Relaxed structures: F-43m ScNiSb(110) on Fm-3m Mg2Si(110)

1 cell of ScNiSb(110) on 1 of Mg2Si(110), with [1-10] along [1-10]; the film is strained by +4.2% and +4.2% in the plane and −2.4% along its normal. The learned potential PET-MAD placed the film on the substrate, for up to three pairs of terminations. DFT then relaxed up to 6 Å on each side of the interface, with the rest of the substrate held and the rest of the film rigid, and the same atoms of each slab alone.

The interface (20 Mg, 11 Ni, 11 Sb, 11 Sc and 10 Si atoms), relaxed in r2SCAN+rVV10:
63
Lattice="4.4702 0 0 0 6.3218 0 0 0 57.6" pbc="T T F"
Si 2.233 3.16 7.153
Mg 4.47 1.705 7.268
Mg 4.47 4.61 7.274
Si 0.001 0.001 9.37
Mg 2.236 1.607 9.391
Mg 2.237 4.716 9.392
Mg 0 1.58 11.644
Si 2.235 3.161 11.644
Mg 0 4.741 11.644
Si 0 0 13.879
Mg 2.235 1.58 13.879
Mg 2.235 4.741 13.879
Mg 0 1.58 16.114
Si 2.235 3.161 16.114
Mg 0 4.741 16.114
Si 0 0 18.349
Mg 2.235 1.58 18.349
Mg 2.235 4.741 18.349
Mg 0 1.58 20.584
Si 2.235 3.161 20.584
Mg 0 4.741 20.584
Si 4.469 0.001 22.823
Mg 2.234 1.574 22.802
Mg 2.233 4.749 22.804
Si 2.232 3.161 25.003
Mg 4.469 1.563 25.088
Mg 4.466 4.782 25.089
Mg 2.236 1.559 27.158
Mg 2.232 4.656 27.174
Si 4.466 0 27.489
Ni 4.43 1.412 29.484
Sb 2.199 3.054 29.583
Sc 2.199 6.261 29.637
Sc 4.435 3.04 31.607
Sb 4.434 6.186 31.634
Ni 2.2 4.665 31.674
Ni 4.434 1.47 33.707
Sb 2.199 3.036 33.719
Sc 2.199 6.244 33.721
Sc 4.434 3.062 35.804
Ni 2.201 4.643 35.804
Sb 4.434 6.194 35.803
Ni 4.436 1.482 37.896
Sb 2.199 3.033 37.895
Sc 2.199 6.223 37.896
Sc 4.434 3.062 39.988
Ni 2.201 4.643 39.988
Sb 4.434 6.194 39.988
Ni 4.436 1.482 42.081
Sb 2.199 3.033 42.08
Sc 2.199 6.223 42.08
Sc 4.434 3.062 44.173
Ni 2.201 4.643 44.173
Sb 4.434 6.194 44.172
Ni 4.437 1.483 46.24
Sb 2.199 3.038 46.247
Sc 2.201 6.232 46.245
Ni 2.201 4.657 48.325
Sb 4.434 6.189 48.331
Sc 4.439 3.08 48.354
Ni 4.438 1.571 50.244
Sc 2.2 6.304 50.31
Sb 2.201 3.034 50.526

The strained slab of F-43m ScNiSb(110) alone (11 Ni, 11 Sb and 11 Sc atoms), relaxed in r2SCAN+rVV10:
33
Lattice="4.4702 0 0 0 6.3218 0 0 0 34.56" pbc="T T F"
Sb 2.198 3.063 6.76
Sc 2.197 0.003 6.95
Ni 4.433 1.542 7.052
Sc 4.433 3.1 8.906
Ni 2.197 4.718 8.934
Sb 4.433 6.19 8.931
Ni 4.432 1.482 11.021
Sb 2.197 3.054 11.007
Sc 2.197 6.265 11.013
Sc 4.432 3.076 13.096
Ni 2.199 4.657 13.096
Sb 4.432 6.208 13.095
Ni 4.434 1.496 15.188
Sb 2.197 3.047 15.187
Sc 2.197 6.237 15.188
Sc 4.432 3.076 17.28
Ni 2.199 4.657 17.28
Sb 4.432 6.208 17.28
Ni 4.434 1.496 19.372
Sb 2.197 3.047 19.372
Sc 2.197 6.237 19.372
Sc 4.432 3.076 21.465
Ni 2.199 4.657 21.465
Sb 4.432 6.208 21.464
Ni 4.435 1.497 23.532
Sb 2.197 3.052 23.539
Sc 2.199 6.247 23.537
Sc 4.436 3.094 25.646
Ni 2.199 4.671 25.617
Sb 4.431 6.203 25.623
Ni 4.436 1.585 27.536
Sc 2.198 6.318 27.602
Sb 2.199 3.048 27.818
